Relaxed crystal structures

Nd2W3O12 (C2/c), relaxed in r2SCAN:
{"group": "C2/c", "cell": {"a": 7.797, "b": 11.645, "c": 11.599, "beta": 109.7}, "sites": [["Nd", "8f", 0.1795, 0.1265, 0.0943], ["W", "4e", 0, 0.8822, 0.25], ["W", "8f", 0.1555, 0.3556, 0.5489], ["O", "8f", 0.0122, 0.0406, 0.888], ["O", "8f", 0.0696, 0.2993, 0.9605], ["O", "8f", 0.1155, 0.2129, 0.4245], ["O", "8f", 0.1383, 0.4641, 0.4414], ["O", "8f", 0.1935, 0.2058, 0.7807], ["O", "8f", 0.2221, 0.4261, 0.6938]]}

Nd2W3O12 (Pbcn), relaxed in r2SCAN:
{"group": "Pbcn", "cell": {"a": 14.552, "b": 10.358, "c": 10.444}, "sites": [["Nd", "8d", 0.1176, 0.2492, 0.0294], ["W", "4c", 0, 0.9757, 0.25], ["W", "8d", 0.1413, 0.3882, 0.3871], ["O", "8d", 0.0365, 0.318, 0.438], ["O", "8d", 0.0612, 0.1231, 0.8596], ["O", "8d", 0.0789, 0.075, 0.1659], ["O", "8d", 0.1378, 0.4427, 0.9147], ["O", "8d", 0.1563, 0.3583, 0.221], ["O", "8d", 0.2338, 0.319, 0.4745]]}

Y2W3O12 (C2/c), relaxed in r2SCAN:
{"group": "C2/c", "cell": {"a": 7.594, "b": 11.312, "c": 11.349, "beta": 109.93}, "sites": [["Y", "8f", 0.1767, 0.1268, 0.0925], ["W", "4e", 0, 0.8814, 0.25], ["W", "8f", 0.1566, 0.3584, 0.5531], ["O", "8f", 0.0137, 0.0415, 0.8929], ["O", "8f", 0.0739, 0.2982, 0.958], ["O", "8f", 0.1106, 0.2125, 0.4221], ["O", "8f", 0.138, 0.468, 0.4408], ["O", "8f", 0.1985, 0.2094, 0.7796], ["O", "8f", 0.2277, 0.4323, 0.7013]]}

Nd2Mo3O12 (Pbcn), relaxed in r2SCAN:
{"group": "Pbcn", "cell": {"a": 14.485, "b": 10.322, "c": 10.418}, "sites": [["Nd", "8d", 0.1178, 0.2491, 0.0302], ["Mo", "4c", 0, 0.9752, 0.25], ["Mo", "8d", 0.1416, 0.389, 0.3864], ["O", "8d", 0.0365, 0.3192, 0.4351], ["O", "8d", 0.0602, 0.1233, 0.8601], ["O", "8d", 0.0793, 0.0743, 0.1673], ["O", "8d", 0.138, 0.4424, 0.9139], ["O", "8d", 0.1583, 0.359, 0.2214], ["O", "8d", 0.2332, 0.3201, 0.4753]]}

Nd2Mo3O12 (C2/c), relaxed in r2SCAN:
{"group": "C2/c", "cell": {"a": 7.505, "b": 11.715, "c": 11.878, "beta": 108.64}, "sites": [["Nd", "8f", 0.1701, 0.1262, 0.0894], ["Mo", "4e", 0, 0.8755, 0.25], ["Mo", "8f", 0.1606, 0.3777, 0.5744], ["O", "8f", 0.0102, 0.0459, 0.883], ["O", "8f", 0.0543, 0.2935, 0.9569], ["O", "8f", 0.1289, 0.1991, 0.4011], ["O", "8f", 0.1482, 0.4745, 0.459], ["O", "8f", 0.1975, 0.2123, 0.7829], ["O", "8f", 0.1969, 0.4484, 0.7108]]}

NaYMo2O8 (I-4), relaxed in r2SCAN:
{"group": "I-4", "cell": {"a": 5.184, "c": 11.249}, "sites": [["Mo", "2a", 0, 0, 0], ["Mo", "2c", 0, 0.5, 0.25], ["Na", "2b", 0, 0, 0.5], ["Y", "2d", 0, 0.5, 0.75], ["O", "8g", 0.2429, 0.1462, 0.0889], ["O", "8g", 0.7554, 0.3385, 0.1682]]}
